Relaxed structures: Cmcm ZrSi2(010) on P-3m1 La2O2Se(01-11)

10 cells of ZrSi2(010) on 4 of La2O2Se(01-11), with [201] along [2-1-10]; the film is strained by −0.9% and −2.8% in the plane and +1.7% along its normal. The learned potential PET-MAD placed the film on the substrate, for up to three pairs of terminations. DFT then relaxed up to 6 Å on each side of the interface, with the rest of the substrate held and the rest of the film rigid, and the same atoms of each slab alone.

The interface (48 La, 48 O, 24 Se, 80 Si and 40 Zr atoms), relaxed in r2SCAN+rVV10:
240
Lattice="-8.148 0 0 0 -15.9508 0 0 0 46.08" pbc="T T F"
O -4.077 -12.651 6.943
O -0.003 -12.651 6.943
O -6.114 -4.675 6.943
O -2.04 -4.675 6.943
Se -6.113 -8.196 7.428
Se -2.039 -8.196 7.428
Se -4.076 -0.221 7.428
Se -0.002 -0.221 7.428
La -6.117 -13.712 7.467
La -2.043 -13.712 7.467
La -4.08 -5.737 7.467
La -0.006 -5.737 7.467
La -4.076 -10.547 7.853
La -0.002 -10.547 7.853
La -6.113 -2.572 7.853
La -2.039 -2.572 7.853
O -6.112 -11.566 8.621
O -2.038 -11.566 8.621
O -4.074 -3.591 8.621
O 0 -3.591 8.621
O -6.113 -14.234 9.811
O -2.039 -14.234 9.811
O -4.076 -6.259 9.811
O -0.002 -6.259 9.811
La -4.078 -15.315 10.564
La -0.004 -15.315 10.564
La -6.115 -7.34 10.564
La -2.041 -7.34 10.564
Se -4.076 -9.7 10.758
Se -0.002 -9.7 10.758
Se -6.113 -1.725 10.758
Se -2.039 -1.725 10.758
La -6.112 -12.088 10.925
La -2.038 -12.088 10.925
La -4.075 -4.112 10.925
La -0.001 -4.112 10.925
O -4.074 -13.162 11.649
O 0 -13.162 11.649
O -6.111 -5.186 11.649
O -2.037 -5.186 11.649
O -4.074 -15.79 12.975
O 0 -15.79 12.975
O -6.111 -7.814 12.975
O -2.037 -7.814 12.975
La -4.074 -8.9 13.751
La 0 -8.9 13.751
La -6.111 -0.924 13.751
La -2.037 -0.924 13.751
Se -6.111 -11.268 13.894
Se -2.037 -11.268 13.894
Se -4.074 -3.293 13.894
Se 0 -3.293 13.894
La -4.074 -13.637 14.037
La 0 -13.637 14.037
La -6.111 -5.662 14.037
La -2.037 -5.662 14.037
O -6.111 -14.723 14.813
O -2.037 -14.723 14.813
O -4.074 -6.747 14.813
O 0 -6.747 14.813
O -4.074 -9.375 16.139
O 0 -9.375 16.139
O -6.111 -1.4 16.139
O -2.037 -1.4 16.139
La -6.111 -10.461 16.915
La -2.037 -10.461 16.915
La -4.074 -2.485 16.915
La 0 -2.485 16.915
Se -4.074 -12.829 17.058
Se 0 -12.829 17.058
Se -6.111 -4.854 17.058
Se -2.037 -4.854 17.058
La -6.111 -15.198 17.201
La -2.037 -15.198 17.201
La -4.074 -7.222 17.201
La 0 -7.222 17.201
O -6.111 -8.308 17.977
O -2.037 -8.308 17.977
O -4.074 -0.333 17.977
O 0 -0.333 17.977
O -4.106 -2.963 19.248
O -6.085 -10.913 19.317
O -2.01 -10.906 19.32
O -8.139 -2.982 19.256
La -2.028 -4.02 20.035
La -8.118 -12.023 20.071
La -4.03 -12.014 20.079
La -6.136 -4.007 20.096
Se -6.05 -14.378 20.219
Se -4.072 -6.442 20.206
Se -2.05 -14.371 20.276
Se -8.134 -6.452 20.285
La -0.003 -0.734 20.311
La -6.093 -8.777 20.37
La -2.004 -8.772 20.39
La -4.098 -0.908 20.409
O -1.969 -1.794 20.967
O -6.23 -1.801 21.05
O -8.115 -9.828 21.168
O -4.048 -9.827 21.193
O -1.89 -4.504 22.341
O -8.005 -12.518 22.389
O -3.962 -12.547 22.419
O -4.143 -3.014 22.38
O -6.346 -4.548 22.479
La -4.103 -5.337 22.981
La -5.991 -13.703 23.176
La -1.873 -13.493 23.277
La -2.135 -2.266 23.291
La -0.108 -5.491 23.387
La -6.16 -2.33 23.415
Se -8.119 -15.949 23.47
La -3.999 -10.47 23.544
La -7.915 -10.416 23.521
Se -3.973 -15.837 23.998
Se -6.041 -8.04 23.995
Se -2.051 -7.706 23.962
O -1.882 -11.151 24.128
O -6.029 -11.639 24.275
O -0.175 -3.361 24.479
Si -3.877 -3.754 25.636
Zr -8 -15.757 26.273
Si -0.703 -13.351 26.291
Zr -6.381 -12.41 26.295
Zr -1.64 -10.965 26.303
Zr -8.022 -7.732 26.31
Zr -1.329 -3.077 26.359
Zr -4.621 -1.32 26.437
Zr -3.192 -14.236 26.451
Zr -3.093 -6.17 26.452
Zr -6.327 -4.46 26.484
Zr -4.844 -9.2 26.553
Si -5.665 -14.87 26.956
Si -3.974 -11.706 27.049
Si -7.324 -10.118 27.091
Si -2.193 -0.651 27.148
Si -2.321 -8.577 27.159
Si -5.593 -6.832 27.185
Si -0.636 -5.402 27.171
Si -7.074 -2.102 27.181
Si -1.387 -14.791 28.425
Si -8.131 -11.864 28.41
Si -4.655 -5.177 28.512
Si -3.135 -2.307 28.479
Si -4.765 -13.344 28.591
Si -6.426 -8.532 28.642
Si -3.183 -10.142 28.692
Si -1.473 -6.978 28.711
Si -7.98 -3.729 28.668
Si -6.336 -0.493 28.672
Zr -3.863 -15.736 29.474
Zr -7.176 -14.102 29.51
Zr -2.345 -12.522 29.512
Zr -5.62 -10.949 29.488
Zr -0.681 -9.384 29.491
Zr -3.958 -7.688 29.507
Zr -7.175 -6.128 29.506
Zr -2.249 -4.574 29.542
Zr -5.569 -2.91 29.527
Zr -0.678 -1.325 29.483
Si -8.005 -15.708 31.66
Si -5.559 -14.91 31.653
Si -3.116 -14.113 31.66
Si -0.671 -13.315 31.653
Si -6.375 -12.518 31.66
Si -3.93 -11.72 31.653
Si -1.486 -10.922 31.66
Si -7.189 -10.125 31.653
Si -4.746 -9.327 31.66
Si -2.3 -8.53 31.653
Si -8.005 -7.732 31.66
Si -5.559 -6.935 31.653
Si -3.116 -6.137 31.66
Si -0.671 -5.34 31.653
Si -6.375 -4.542 31.66
Si -3.93 -3.745 31.653
Si -1.486 -2.947 31.66
Si -7.189 -2.15 31.653
Si -4.746 -1.352 31.66
Si -2.3 -0.555 31.653
Zr -1.489 -14.91 33.815
Zr -4.748 -13.314 33.815
Zr -8.007 -11.719 33.815
Zr -3.119 -10.124 33.815
Zr -6.378 -8.529 33.815
Zr -1.489 -6.934 33.815
Zr -4.748 -5.339 33.815
Zr -8.007 -3.744 33.815
Zr -3.119 -2.149 33.815
Zr -6.378 -0.554 33.815
Si -3.933 -15.707 34.648
Si -7.192 -14.112 34.648
Si -2.303 -12.517 34.648
Si -5.563 -10.921 34.648
Si -0.674 -9.326 34.648
Si -3.933 -7.731 34.648
Si -7.192 -6.136 34.648
Si -2.303 -4.541 34.648
Si -5.563 -2.946 34.648
Si -0.674 -1.351 34.648
Si -8.005 -15.708 36.209
Si -3.116 -14.113 36.209
Si -6.375 -12.518 36.209
Si -1.486 -10.923 36.209
Si -4.745 -9.328 36.209
Si -8.005 -7.732 36.209
Si -3.116 -6.137 36.209
Si -6.375 -4.542 36.209
Si -1.486 -2.947 36.209
Si -4.745 -1.352 36.209
Zr -5.559 -14.911 36.981
Zr -0.67 -13.316 36.981
Zr -3.93 -11.721 36.981
Zr -7.189 -10.126 36.981
Zr -2.3 -8.53 36.981
Zr -5.559 -6.936 36.981
Zr -0.67 -5.34 36.981
Zr -3.93 -3.745 36.981
Zr -7.189 -2.15 36.981
Zr -2.3 -0.555 36.981
Si -3.931 -15.708 39.175
Si -1.477 -14.912 39.182
Si -7.19 -14.112 39.175
Si -4.736 -13.316 39.182
Si -2.302 -12.517 39.175
Si -7.995 -11.721 39.182
Si -5.561 -10.922 39.175
Si -3.107 -10.126 39.182
Si -0.672 -9.327 39.175
Si -6.366 -8.531 39.182
Si -3.931 -7.732 39.175
Si -1.477 -6.936 39.182
Si -7.19 -6.137 39.175
Si -4.736 -5.341 39.182
Si -2.302 -4.542 39.175
Si -7.995 -3.746 39.182
Si -5.561 -2.947 39.175
Si -3.107 -2.151 39.182
Si -0.672 -1.352 39.175
Si -6.366 -0.556 39.182

The strained slab of Cmcm ZrSi2(010) alone (80 Si and 40 Zr atoms), relaxed in r2SCAN+rVV10:
120
Lattice="-8.148 0 0 0 -15.9508 0 0 0 28" pbc="T T F"
Si -5.463 -14.924 7.138
Si -2.208 -8.472 7.136
Si -3.836 -3.723 7.28
Zr -3.022 -6.128 8.147
Zr -4.649 -1.319 8.147
Zr -7.828 -15.639 8.194
Zr -3.13 -14.13 8.21
Zr -6.223 -12.63 8.233
Zr -1.448 -10.767 8.233
Zr -4.54 -9.266 8.21
Zr -7.991 -7.757 8.195
Zr -6.233 -4.475 8.215
Zr -1.439 -2.971 8.215
Si -7.056 -10.141 8.748
Si -0.615 -13.256 8.75
Si -5.461 -6.909 8.905
Si -0.588 -5.337 8.928
Si -7.083 -2.109 8.928
Si -2.211 -0.537 8.904
Si -3.835 -11.698 8.999
Si -1.459 -7.062 10.245
Si -4.596 -5.152 10.222
Si -3.075 -2.294 10.223
Si -6.212 -0.383 10.244
Si -4.714 -13.469 10.282
Si -2.957 -9.928 10.282
Si -1.386 -14.844 10.366
Si -7.909 -11.698 10.358
Si -6.286 -8.553 10.366
Si -7.91 -3.723 10.422
Zr -7.094 -6.13 11.247
Zr -0.577 -1.315 11.247
Zr -3.785 -15.756 11.287
Zr -7.126 -14.075 11.295
Zr -2.237 -12.466 11.252
Zr -5.434 -10.93 11.252
Zr -0.545 -9.321 11.296
Zr -3.886 -7.641 11.287
Zr -2.168 -4.582 11.285
Zr -5.503 -2.863 11.285
Si -7.91 -15.686 13.427
Si -5.464 -14.888 13.42
Si -3.021 -14.091 13.427
Si -0.575 -13.293 13.42
Si -6.28 -12.496 13.427
Si -3.835 -11.698 13.42
Si -1.391 -10.9 13.427
Si -7.094 -10.103 13.42
Si -4.65 -9.305 13.427
Si -2.205 -8.508 13.42
Si -7.91 -7.71 13.427
Si -5.464 -6.913 13.42
Si -3.021 -6.115 13.427
Si -0.575 -5.318 13.42
Si -6.28 -4.52 13.427
Si -3.835 -3.723 13.42
Si -1.391 -2.925 13.427
Si -7.094 -2.128 13.42
Si -4.65 -1.33 13.427
Si -2.205 -0.533 13.42
Zr -1.394 -14.888 15.582
Zr -4.653 -13.292 15.582
Zr -7.912 -11.697 15.582
Zr -3.023 -10.102 15.582
Zr -6.282 -8.507 15.582
Zr -1.394 -6.912 15.582
Zr -4.653 -5.317 15.582
Zr -7.912 -3.722 15.582
Zr -3.023 -2.127 15.582
Zr -6.282 -0.532 15.582
Si -3.838 -15.685 16.415
Si -7.097 -14.09 16.415
Si -2.208 -12.495 16.415
Si -5.467 -10.899 16.415
Si -0.579 -9.304 16.415
Si -3.838 -7.709 16.415
Si -7.097 -6.114 16.415
Si -2.208 -4.519 16.415
Si -5.467 -2.924 16.415
Si -0.579 -1.329 16.415
Si -7.909 -15.686 17.976
Si -3.021 -14.091 17.976
Si -6.28 -12.496 17.976
Si -1.391 -10.9 17.976
Si -4.65 -9.306 17.976
Si -7.909 -7.71 17.976
Si -3.021 -6.115 17.976
Si -6.28 -4.52 17.976
Si -1.391 -2.925 17.976
Si -4.65 -1.33 17.976
Zr -5.464 -14.889 18.748
Zr -0.575 -13.294 18.748
Zr -3.834 -11.699 18.748
Zr -7.094 -10.104 18.748
Zr -2.205 -8.509 18.748
Zr -5.464 -6.914 18.748
Zr -0.575 -5.318 18.748
Zr -3.834 -3.723 18.748
Zr -7.094 -2.128 18.748
Zr -2.205 -0.533 18.748
Si -3.836 -15.686 20.942
Si -1.382 -14.889 20.949
Si -7.095 -14.09 20.942
Si -4.641 -13.294 20.949
Si -2.206 -12.495 20.942
Si -7.9 -11.699 20.949
Si -5.465 -10.9 20.942
Si -3.011 -10.104 20.949
Si -0.577 -9.305 20.942
Si -6.271 -8.509 20.949
Si -3.836 -7.71 20.942
Si -1.382 -6.914 20.949
Si -7.095 -6.115 20.942
Si -4.641 -5.319 20.949
Si -2.206 -4.52 20.942
Si -7.9 -3.724 20.949
Si -5.465 -2.925 20.942
Si -3.011 -2.129 20.949
Si -0.577 -1.33 20.942
Si -6.271 -0.534 20.949

The interface (48 La, 48 O, 24 Se, 80 Si and 40 Zr atoms), relaxed in r2SCAN+rVV10:
240
Lattice="-8.148 0 0 0 -15.9508 0 0 0 46.08" pbc="T T F"
O -4.077 -12.651 6.881
O -0.003 -12.651 6.881
O -6.114 -4.675 6.881
O -2.04 -4.675 6.881
La -6.117 -13.712 7.405
La -2.043 -13.712 7.405
Se -6.113 -8.196 7.366
Se -2.039 -8.196 7.366
La -4.08 -5.737 7.405
La -0.006 -5.737 7.405
Se -4.076 -0.221 7.366
Se -0.002 -0.221 7.366
La -4.076 -10.547 7.791
La -0.002 -10.547 7.791
La -6.113 -2.572 7.791
La -2.039 -2.572 7.791
O -6.112 -11.566 8.559
O -2.038 -11.566 8.559
O -4.074 -3.591 8.559
O 0 -3.591 8.559
O -6.113 -14.234 9.749
O -2.039 -14.234 9.749
O -4.076 -6.259 9.749
O -0.002 -6.259 9.749
La -4.078 -15.315 10.502
La -0.004 -15.315 10.502
La -6.115 -7.34 10.502
La -2.041 -7.34 10.502
Se -4.076 -9.7 10.696
Se -0.002 -9.7 10.696
Se -6.113 -1.725 10.696
Se -2.039 -1.725 10.696
La -6.112 -12.088 10.863
La -2.038 -12.088 10.863
La -4.075 -4.112 10.863
La -0.001 -4.112 10.863
O -4.074 -13.162 11.587
O 0 -13.162 11.587
O -6.111 -5.186 11.587
O -2.037 -5.186 11.587
O -4.074 -15.79 12.913
O 0 -15.79 12.913
O -6.111 -7.814 12.913
O -2.037 -7.814 12.913
La -4.074 -8.9 13.689
La 0 -8.9 13.689
La -6.111 -0.924 13.689
La -2.037 -0.924 13.689
Se -6.111 -11.268 13.832
Se -2.037 -11.268 13.832
Se -4.074 -3.293 13.832
Se 0 -3.293 13.832
La -4.074 -13.637 13.975
La 0 -13.637 13.975
La -6.111 -5.662 13.975
La -2.037 -5.662 13.975
O -6.111 -14.723 14.751
O -2.037 -14.723 14.751
O -4.074 -6.747 14.751
O 0 -6.747 14.751
O -4.074 -9.375 16.078
O 0 -9.375 16.078
O -6.111 -1.4 16.078
O -2.037 -1.4 16.078
La -6.111 -10.461 16.854
La -2.037 -10.461 16.854
La -4.074 -2.485 16.854
La 0 -2.485 16.854
Se -4.074 -12.829 16.996
Se 0 -12.829 16.996
Se -6.111 -4.854 16.996
Se -2.037 -4.854 16.996
La -6.111 -15.198 17.139
La -2.037 -15.198 17.139
La -4.074 -7.222 17.139
La 0 -7.222 17.139
O -6.111 -8.308 17.915
O -2.037 -8.308 17.915
O -4.074 -0.333 17.915
O 0 -0.333 17.915
O -6.125 -10.945 19.216
O -2.059 -10.944 19.229
O -4.06 -2.97 19.243
O -0.023 -2.97 19.232
La -4.093 -12.043 19.987
La -0.026 -12.038 20.01
La -6.113 -4.06 20.004
La -2.048 -4.049 20.055
Se -6.129 -14.413 20.183
Se -2.052 -14.405 20.176
Se -4.09 -6.411 20.2
Se -0.009 -6.426 20.186
La -6.115 -8.79 20.273
La -2.074 -8.777 20.301
La -4.055 -0.818 20.321
La -0.028 -0.826 20.294
O -4.111 -9.875 21.037
O -0.01 -9.829 21.015
O -6.125 -1.877 21.033
O -2.026 -1.925 21.118
O -4.13 -12.508 22.344
O -0.094 -12.487 22.342
O -6.131 -4.572 22.343
O -2.025 -4.544 22.48
La -6.092 -13.67 23.179
La -2.087 -13.575 23.21
La -0.017 -5.673 23.153
Se -0.06 -15.931 23.341
Se -2.161 -7.97 23.343
La -4.112 -5.546 23.283
La -4.168 -10.374 23.395
La -0.059 -10.28 23.357
Se -6.087 -8.025 23.432
La -6.058 -2.354 23.394
Se -3.999 -0.038 23.357
La -2.081 -2.412 23.585
O -6.3 -11.539 24.136
O -4.146 -3.355 24.113
O -2.067 -11.211 24.153
O -8.038 -3.531 24.209
Si -0.525 -15.223 25.671
Si -6.972 -11.882 25.755
Si -2.162 -10.575 25.821
Si -7.316 -3.956 25.787
Si -3.926 -13.47 25.923
Si -5.63 -8.77 25.878
Si -0.63 -7.264 26.242
Si -5.509 -0.741 26.269
Si -3.884 -5.697 26.462
Zr -4.705 -3.239 26.671
Zr -3.07 -15.893 26.767
Zr -1.379 -12.877 26.816
Zr -3.053 -8.125 26.773
Zr -6.378 -6.38 26.796
Si -2.217 -2.396 26.755
Zr -6.295 -14.296 26.91
Zr -4.637 -11.145 26.915
Zr -7.964 -9.657 26.932
Zr -7.923 -1.573 26.912
Zr -1.449 -4.858 26.956
Si -4.671 -15.168 28.972
Si -2.228 -14.38 28.975
Si -7.939 -13.586 28.988
Si -5.492 -12.769 29.027
Si -3.035 -11.998 28.977
Si -0.618 -11.228 29.008
Si -6.306 -10.395 29.003
Si -3.861 -9.595 29.01
Si -1.44 -8.819 28.984
Si -7.134 -8.004 29.005
Si -4.693 -7.217 28.957
Si -2.254 -6.445 29.009
Si -7.947 -5.616 28.987
Si -5.521 -4.802 28.952
Si -3.098 -4.007 28.993
Si -0.605 -3.21 29.026
Si -6.313 -2.421 28.959
Si -3.877 -1.606 28.971
Si -1.43 -0.809 28.996
Si -7.118 -0.011 29.008
Zr -0.614 -15.182 31.16
Zr -3.873 -13.586 31.16
Zr -7.132 -11.991 31.16
Zr -2.243 -10.396 31.16
Zr -5.502 -8.801 31.16
Zr -0.614 -7.206 31.16
Zr -3.873 -5.611 31.16
Zr -7.132 -4.016 31.16
Zr -2.243 -2.421 31.16
Zr -5.502 -0.826 31.16
Si -6.317 -14.384 31.993
Si -1.428 -12.789 31.993
Si -4.687 -11.193 31.993
Si -7.947 -9.598 31.993
Si -3.058 -8.003 31.993
Si -6.317 -6.408 31.993
Si -1.428 -4.813 31.993
Si -4.687 -3.218 31.993
Si -7.947 -1.623 31.993
Si -3.058 -0.028 31.993
Si -2.241 -14.385 33.539
Si -5.5 -12.79 33.539
Si -0.611 -11.195 33.539
Si -3.87 -9.6 33.539
Si -7.13 -8.005 33.539
Si -2.241 -6.41 33.539
Si -5.5 -4.815 33.539
Si -0.611 -3.22 33.539
Si -3.87 -1.624 33.539
Si -7.13 -0.029 33.539
Zr -4.685 -15.182 34.373
Zr -7.944 -13.586 34.373
Zr -3.056 -11.991 34.373
Zr -6.315 -10.396 34.373
Zr -1.426 -8.801 34.373
Zr -4.685 -7.206 34.373
Zr -7.944 -5.611 34.373
Zr -3.056 -4.016 34.373
Zr -6.315 -2.421 34.373
Zr -1.426 -0.826 34.373
Si -0.611 -15.181 36.533
Si -6.313 -14.383 36.522
Si -3.87 -13.586 36.533
Si -1.424 -12.788 36.522
Si -7.129 -11.991 36.533
Si -4.684 -11.193 36.522
Si -2.24 -10.396 36.533
Si -7.943 -9.598 36.522
Si -5.5 -8.801 36.533
Si -3.054 -8.003 36.522
Si -0.611 -7.206 36.533
Si -6.313 -6.408 36.522
Si -3.87 -5.611 36.533
Si -1.424 -4.813 36.522
Si -7.129 -4.016 36.533
Si -4.684 -3.217 36.522
Si -2.24 -2.421 36.533
Si -7.943 -1.622 36.522
Si -5.5 -0.826 36.533
Si -3.054 -0.027 36.522
Zr -2.243 -14.384 38.652
Zr -5.502 -12.789 38.652
Zr -0.614 -11.194 38.652
Zr -3.873 -9.599 38.652
Zr -7.132 -8.004 38.652
Zr -2.243 -6.409 38.652
Zr -5.502 -4.814 38.652
Zr -0.614 -3.219 38.652
Zr -3.873 -1.624 38.652
Zr -7.132 -0.029 38.652
Si -4.689 -15.183 39.313
Si -7.948 -13.588 39.313
Si -3.059 -11.993 39.313
Si -6.319 -10.397 39.313
Si -1.43 -8.802 39.313
Si -4.689 -7.207 39.313
Si -7.948 -5.612 39.313
Si -3.059 -4.017 39.313
Si -6.319 -2.422 39.313
Si -1.43 -0.827 39.313

The strained slab of Cmcm ZrSi2(010) alone (80 Si and 40 Zr atoms), relaxed in r2SCAN+rVV10:
120
Lattice="-8.148 0 0 0 -15.9508 0 0 0 26.88" pbc="T T F"
Si -0.684 -15.257 6.892
Si -3.943 -13.662 6.892
Si -7.202 -12.067 6.892
Si -2.314 -10.472 6.892
Si -5.573 -8.877 6.892
Si -0.684 -7.281 6.892
Si -3.943 -5.686 6.892
Si -7.202 -4.091 6.892
Si -2.314 -2.496 6.892
Si -5.573 -0.901 6.892
Zr -6.388 -14.459 7.535
Zr -1.499 -12.864 7.535
Zr -4.758 -11.269 7.535
Zr -8.017 -9.674 7.535
Zr -3.129 -8.079 7.535
Zr -6.388 -6.484 7.535
Zr -1.499 -4.889 7.535
Zr -4.758 -3.294 7.535
Zr -8.017 -1.699 7.535
Zr -3.129 -0.104 7.535
Si -4.758 -15.257 9.667
Si -2.314 -14.459 9.681
Si -8.017 -13.661 9.667
Si -5.573 -12.864 9.681
Si -3.129 -12.066 9.667
Si -0.684 -11.269 9.681
Si -6.388 -10.471 9.667
Si -3.943 -9.674 9.681
Si -1.499 -8.876 9.667
Si -7.203 -8.079 9.681
Si -4.758 -7.281 9.667
Si -2.314 -6.484 9.681
Si -8.017 -5.686 9.667
Si -5.573 -4.889 9.681
Si -3.129 -4.091 9.667
Si -0.684 -3.294 9.681
Si -6.388 -2.496 9.667
Si -3.943 -1.699 9.681
Si -1.499 -0.901 9.667
Si -7.203 -0.104 9.681
Zr -0.684 -15.256 11.835
Zr -3.943 -13.661 11.835
Zr -7.202 -12.066 11.835
Zr -2.313 -10.471 11.835
Zr -5.573 -8.876 11.835
Zr -0.684 -7.281 11.835
Zr -3.943 -5.686 11.835
Zr -7.202 -4.091 11.835
Zr -2.313 -2.495 11.835
Zr -5.573 -0.901 11.835
Si -6.387 -14.458 12.667
Si -1.498 -12.863 12.667
Si -4.758 -11.268 12.667
Si -8.017 -9.673 12.667
Si -3.128 -8.078 12.667
Si -6.387 -6.483 12.667
Si -1.498 -4.888 12.667
Si -4.758 -3.293 12.667
Si -8.017 -1.698 12.667
Si -3.128 -0.103 12.667
Si -2.311 -14.46 14.213
Si -5.57 -12.865 14.213
Si -0.681 -11.27 14.213
Si -3.941 -9.675 14.213
Si -7.2 -8.079 14.213
Si -2.311 -6.484 14.213
Si -5.57 -4.889 14.213
Si -0.681 -3.294 14.213
Si -3.941 -1.699 14.213
Si -7.2 -0.104 14.213
Zr -4.755 -15.256 15.047
Zr -8.015 -13.661 15.047
Zr -3.126 -12.066 15.047
Zr -6.385 -10.471 15.047
Zr -1.496 -8.876 15.047
Zr -4.755 -7.281 15.047
Zr -8.015 -5.686 15.047
Zr -3.126 -4.091 15.047
Zr -6.385 -2.496 15.047
Zr -1.496 -0.901 15.047
Si -0.681 -15.256 17.207
Si -6.383 -14.458 17.197
Si -3.94 -13.661 17.207
Si -1.495 -12.863 17.197
Si -7.199 -12.066 17.207
Si -4.754 -11.268 17.197
Si -2.311 -10.471 17.207
Si -8.013 -9.672 17.197
Si -5.57 -8.876 17.207
Si -3.124 -8.077 17.197
Si -0.681 -7.281 17.207
Si -6.383 -6.482 17.197
Si -3.94 -5.686 17.207
Si -1.495 -4.887 17.197
Si -7.199 -4.09 17.207
Si -4.754 -3.292 17.197
Si -2.311 -2.495 17.207
Si -8.013 -1.697 17.197
Si -5.57 -0.9 17.207
Si -3.124 -0.102 17.197
Zr -2.313 -14.459 19.326
Zr -5.572 -12.864 19.326
Zr -0.684 -11.269 19.326
Zr -3.943 -9.674 19.326
Zr -7.202 -8.079 19.326
Zr -2.313 -6.484 19.326
Zr -5.572 -4.889 19.326
Zr -0.684 -3.293 19.326
Zr -3.943 -1.698 19.326
Zr -7.202 -0.103 19.326
Si -4.759 -15.257 19.987
Si -8.018 -13.662 19.987
Si -3.13 -12.067 19.987
Si -6.389 -10.472 19.987
Si -1.5 -8.877 19.987
Si -4.759 -7.282 19.987
Si -8.018 -5.687 19.987
Si -3.13 -4.092 19.987
Si -6.389 -2.497 19.987
Si -1.5 -0.902 19.987
